Relaxed point defects in Zn2SiO4 (Pbca)

Each is one defect in a periodic cell, named by the atoms that it adds and removes. Nearby atoms may have rearranged, and its site needn't be the most stable one. Unless it was free, the lattice is the bulk crystal's, which may come from another functional.

O in place of one Zn atom (O65Si16Zn31, charge -4), loosely relaxed in r2SCAN:
112
Lattice="-6.1082 0 -9.6766 -6.1082 0 9.6766 -6.1082 10.9043 0" pbc="T T T"
Si -11.481 9.598 -8.484
Zn -9.526 7.124 -7.858
O -11.206 8.263 -7.556
O -9.818 5.26 -7.468
O -11.73 10.812 -7.405
O -7.121 2.741 -6.897
Zn -8.794 1.745 -6.581
Si -6.879 4.089 -5.965
Zn -9.993 4.825 -5.555
Zn -11.346 10.198 -5.6
O -9.667 9.463 -5.051
O -5.563 3.897 -5.035
O -8.165 4.346 -4.996
O -13.188 9.813 -5.03
O -12.503 6.89 -4.78
O -5.275 1.068 -4.589
O -8.755 1.492 -4.629
O -9.849 6.594 -4.646
Zn -7.12 0.677 -4
Zn -7.841 6.076 -3.853
Si -11.208 6.819 -3.782
Si -3.927 1.394 -3.739
Si -10.062 1.39 -3.647
Zn -12.017 3.794 -3.102
Zn -9.489 9.192 -3.096
Zn -5.791 3.709 -2.959
O -11.164 8.193 -2.869
O -4.086 2.739 -2.796
O -10.265 2.756 -2.753
O -3.643 0.182 -2.667
O -11.363 5.573 -2.748
O -9.783 0.192 -2.575
O -6.102 5.514 -2.623
O -14.206 8.079 -2.317
O -6.776 0.044 -2.208
O -7.222 2.604 -2.121
O -8.72 5.65 -2.134
O -8.24 8.218 -2.009
Zn -8.846 3.747 -1.781
Zn -12.585 9.032 -1.814
Zn -6.495 9.094 -1.68
Si -14.617 6.787 -1.263
Si -7.026 1.274 -1.146
Si -8.537 6.881 -1.078
Zn -11.459 6.057 -0.894
Zn -4.026 0.687 -0.841
Zn -10.102 0.805 -0.724
O -13.198 6.514 -0.262
O -8.283 1.056 -0.174
O -2.201 1.111 -0.232
O -5.681 1.398 -0.234
O -11.83 1.539 -0.209
O -9.938 7.041 -0.241
O -7.41 6.725 0.052
O -15.256 7.671 0.055
O -12.669 9.391 0.149
O -8.671 4.013 0.182
O -2.604 4.003 0.166
O -5.245 4.082 0.245
O -10.112 9.861 0.23
O -16.385 9.998 0.207
O -11.313 4.344 0.256
O -6.697 9.449 0.265
Zn -6.884 4.956 0.514
Zn -14.54 9.508 0.65
Zn -13.196 4.881 0.808
Zn -8.307 10.275 0.814
Si -3.925 4.03 1.131
Si -9.972 4.103 1.153
Si -11.413 9.544 1.167
Zn -5.748 1.759 1.701
Zn -9.509 7.17 1.688
Zn -11.869 1.792 1.758
O -10.142 2.698 2.017
O -4.019 2.666 2.073
O -11.181 8.22 2.119
O -9.78 5.31 2.246
O -11.646 10.769 2.231
O -6.692 5.263 2.503
O -14.718 10.593 2.459
O -12.803 5.325 2.661
O -8.608 10.751 2.66
O -7.104 2.66 2.761
O -8.194 8.159 2.809
Zn -8.753 1.588 2.858
Zn -6.493 7.139 2.927
O -14.213 8.094 2.87
Zn -12.444 7.209 3.28
Si -6.902 4.071 3.594
Si -14.463 9.507 3.651
Si -8.382 9.517 3.716
Zn -10.057 4.848 4.137
Zn -11.339 10.198 4.081
O -5.586 3.971 4.576
O -8.175 4.368 4.552
O -13.204 9.897 4.605
O -9.68 9.437 4.689
O -8.771 1.47 4.912
O -5.251 1.075 5.101
O -12.4 6.979 5.15
O -9.963 6.415 5.314
Zn -7.12 0.725 5.654
Zn -8.063 6.17 5.652
Si -11.13 6.664 6.523
Zn -9.564 9.181 6.696
O -11.242 8.286 6.984
O -7.857 5.425 7.402
O -6.779 0.09 7.479
O -7.217 2.634 7.478
Zn -8.867 3.872 7.831
O -10.028 6.277 7.857
Si -7.01 1.355 8.487

O in place of one Zn atom (O65Si16Zn31, charge -3, atomic moments summing to 0.9 μB), loosely relaxed in r2SCAN:
112
Lattice="-6.1082 0 -9.6766 -6.1082 0 9.6766 -6.1082 10.9043 0" pbc="T T T"
Si -11.485 9.599 -8.491
Zn -9.55 7.142 -7.806
O -11.219 8.263 -7.56
O -9.813 5.272 -7.466
O -11.723 10.81 -7.41
O -7.119 2.748 -6.908
Zn -8.786 1.744 -6.587
Si -6.88 4.09 -5.974
Zn -9.994 4.803 -5.573
Zn -11.344 10.193 -5.608
O -5.566 3.902 -5.039
O -8.164 4.353 -5.004
O -9.671 9.449 -5.043
O -13.185 9.809 -5.031
O -12.55 6.911 -4.779
O -5.256 1.067 -4.603
O -8.729 1.482 -4.636
O -9.905 6.544 -4.608
Zn -7.094 0.674 -4.005
Zn -7.908 6.061 -3.864
Si -11.271 6.797 -3.766
Si -10.029 1.373 -3.653
Si -3.917 1.376 -3.735
Zn -11.929 3.701 -3.147
Zn -9.504 9.17 -3.094
Zn -5.785 3.702 -2.982
O -10.217 2.741 -2.755
O -4.083 2.721 -2.789
O -11.171 8.155 -2.836
O -3.64 0.162 -2.665
O -6.084 5.523 -2.658
O -11.562 5.556 -2.743
O -9.764 0.18 -2.577
O -14.205 8.105 -2.292
O -6.74 0.056 -2.211
O -7.2 2.609 -2.109
O -8.764 5.641 -2.135
O -8.225 8.2 -2.036
Zn -8.812 3.734 -1.762
Zn -12.57 9.057 -1.807
Zn -6.513 9.118 -1.682
Si -14.59 6.86 -1.205
Si -7.005 1.274 -1.141
Si -8.507 6.875 -1.084
Zn -11.377 6.052 -0.889
Zn -4.026 0.673 -0.841
Zn -10.094 0.794 -0.73
O -13.16 6.482 -0.333
O -8.268 1.027 -0.178
O -2.193 1.121 -0.245
O -5.669 1.404 -0.219
O -11.81 1.537 -0.199
O -9.89 7.045 -0.22
O -7.342 6.71 -0.003
O -15.226 7.669 0.104
O -8.65 4.006 0.195
O -2.579 4 0.192
O -5.21 4.105 0.223
O -12.675 9.381 0.157
O -10.112 9.856 0.23
O -16.385 9.978 0.193
O -11.29 4.355 0.257
O -6.702 9.458 0.257
Zn -6.863 4.948 0.524
Zn -14.53 9.598 0.668
Zn -13.167 4.88 0.804
Zn -8.311 10.283 0.815
Si -3.912 4.037 1.141
Si -9.954 4.102 1.161
Si -11.414 9.547 1.168
Zn -5.742 1.763 1.714
Zn -9.52 7.172 1.713
Zn -11.859 1.789 1.769
O -10.137 2.705 2.032
O -4.018 2.677 2.084
O -11.185 8.221 2.121
O -11.65 10.772 2.228
O -9.767 5.308 2.256
O -6.689 5.265 2.507
O -14.724 10.604 2.477
O -12.798 5.332 2.655
O -8.609 10.752 2.66
O -7.108 2.666 2.764
O -8.197 8.16 2.805
Zn -8.754 1.598 2.881
Zn -6.502 7.142 2.918
O -14.226 8.102 2.876
Zn -12.469 7.212 3.232
Si -6.9 4.073 3.596
Si -14.465 9.512 3.664
Si -8.379 9.518 3.714
Zn -10.046 4.805 4.13
Zn -11.333 10.205 4.07
O -5.577 3.957 4.563
O -8.163 4.383 4.573
O -13.196 9.892 4.607
O -9.681 9.426 4.683
O -8.752 1.471 4.928
O -5.231 1.077 5.104
O -12.474 7.011 5.119
O -10.006 6.408 5.304
Zn -7.105 0.712 5.644
Zn -8.091 6.183 5.624
Si -11.258 6.72 6.371
Zn -9.564 9.182 6.678
O -11.262 8.287 6.971
O -8.186 5.467 7.423
O -6.756 0.111 7.472
O -7.176 2.666 7.507
Zn -8.847 3.731 7.911
O -10.048 6.419 7.875
Si -6.986 1.36 8.496
